Relaxed structures: P-6m2 InSe(0001) on P6/mmm Li3N(10-10)

2 cells of InSe(0001) on 2 of Li3N(10-10), with [1-210] along [0001]; the film is strained by +3.6% and −4.3% in the plane and +0.3% along its normal. The learned potential PET-MAD placed the film on the substrate, for up to three pairs of terminations. DFT then relaxed up to 6 Å on each side of the interface, with the rest of the substrate held and the rest of the film rigid, and the same atoms of each slab alone.

The interface (16 In, 48 Li, 16 N and 16 Se atoms), relaxed in r2SCAN+rVV10:
96
Lattice="0 3.8532 0 -7.2212 0 0 0 0 71.68" pbc="T T F"
Li -7.218 1.922 7.292
Li -3.608 1.922 7.292
N -5.416 1.925 8.345
N -1.806 1.925 8.345
Li -5.412 3.852 8.292
Li -1.801 3.852 8.292
Li -3.614 1.924 9.381
Li -0.003 1.924 9.381
Li -5.422 1.928 10.404
Li -1.811 1.928 10.404
Li -3.61 0.002 11.445
Li 0.001 0.002 11.445
N -3.611 1.928 11.444
N -0.001 1.928 11.444
Li -5.416 1.927 12.47
Li -1.805 1.927 12.47
Li -3.611 1.927 13.512
Li 0 1.927 13.512
Li -5.416 0 14.555
Li -1.805 0 14.555
N -5.416 1.927 14.555
N -1.805 1.927 14.555
Li -3.611 1.927 15.597
Li 0 1.927 15.597
Li -5.416 1.927 16.639
Li -1.805 1.927 16.639
Li -3.611 0 17.681
Li 0 0 17.681
N -3.611 1.927 17.681
N 0 1.927 17.681
Li -5.416 1.927 18.724
Li -1.805 1.927 18.724
Li -3.611 1.927 19.766
Li 0 1.927 19.766
Li -5.416 0 20.808
Li -1.805 0 20.808
N -5.416 1.927 20.808
N -1.805 1.927 20.808
Li -3.611 1.927 21.851
Li 0 1.927 21.851
Li -5.416 1.927 22.893
Li -1.805 1.927 22.893
Li -3.611 0 23.935
Li 0 0 23.935
N -3.611 1.927 23.935
N 0 1.927 23.935
Li -5.416 1.927 24.978
Li -1.805 1.927 24.978
Li -3.611 1.927 26.02
Li 0 1.927 26.02
Li -5.419 0.005 27.07
Li -1.809 0.006 27.075
N -5.419 1.932 27.051
N -1.809 1.933 27.053
Li -3.609 1.947 28.095
Li -0.015 1.949 28.093
Li -5.422 1.909 29.127
Li -1.812 1.91 29.162
N -3.616 1.923 30.155
N -0.011 1.924 30.153
Li -3.608 3.85 30.279
Li -0.019 3.851 30.272
Li -5.428 1.929 31.211
Li -1.812 1.928 31.287
Se -1.805 0.034 33.574
Se -5.421 1.968 33.752
In -3.05 1.961 34.939
In -6.751 0.041 34.967
In -6.673 0.044 37.743
In -3.047 1.971 37.729
Se -1.785 0.044 39.003
Se -5.396 1.971 39.003
Se -6.635 0.046 42.139
Se -3.024 1.972 42.139
In -4.288 0.045 43.411
In -0.678 1.972 43.411
In -4.286 0.043 46.199
In -0.675 1.969 46.199
Se -6.632 0.043 47.473
Se -3.021 1.97 47.473
Se -1.789 0.045 50.608
Se -5.4 1.972 50.608
In -6.668 0.045 51.878
In -3.057 1.971 51.878
In -6.664 0.044 54.666
In -3.054 1.97 54.666
Se -1.785 0.044 55.94
Se -5.396 1.971 55.94
Se -6.635 0.046 59.076
Se -3.024 1.972 59.076
In -4.288 0.045 60.348
In -0.678 1.972 60.348
In -4.281 0.042 63.141
In -0.67 1.969 63.141
Se -6.623 0.041 64.413
Se -3.012 1.968 64.413

The strained slab of P-6m2 InSe(0001) alone (16 In and 16 Se atoms), relaxed in r2SCAN+rVV10:
32
Lattice="0 3.8532 0 -7.2212 0 0 0 0 44.8" pbc="T T F"
Se -1.793 0.05 7.025
Se -5.404 1.977 7.025
In -6.671 0.05 8.3
In -3.061 1.977 8.3
In -6.686 0.051 11.094
In -3.075 1.978 11.094
Se -1.805 0.053 12.364
Se -5.415 1.979 12.364
Se -6.654 0.054 15.5
Se -3.044 1.981 15.5
In -4.308 0.054 16.772
In -0.698 1.98 16.772
In -4.305 0.051 19.561
In -0.695 1.978 19.561
Se -6.651 0.052 20.835
Se -3.041 1.978 20.835
Se -1.809 0.053 23.97
Se -5.419 1.98 23.97
In -6.688 0.053 25.24
In -3.077 1.98 25.24
In -6.684 0.052 28.028
In -3.073 1.979 28.028
Se -1.805 0.053 29.301
Se -5.415 1.979 29.301
Se -6.654 0.054 32.437
Se -3.044 1.981 32.437
In -4.308 0.054 33.709
In -0.698 1.98 33.709
In -4.301 0.051 36.502
In -0.69 1.977 36.502
Se -6.643 0.05 37.775
Se -3.032 1.976 37.775
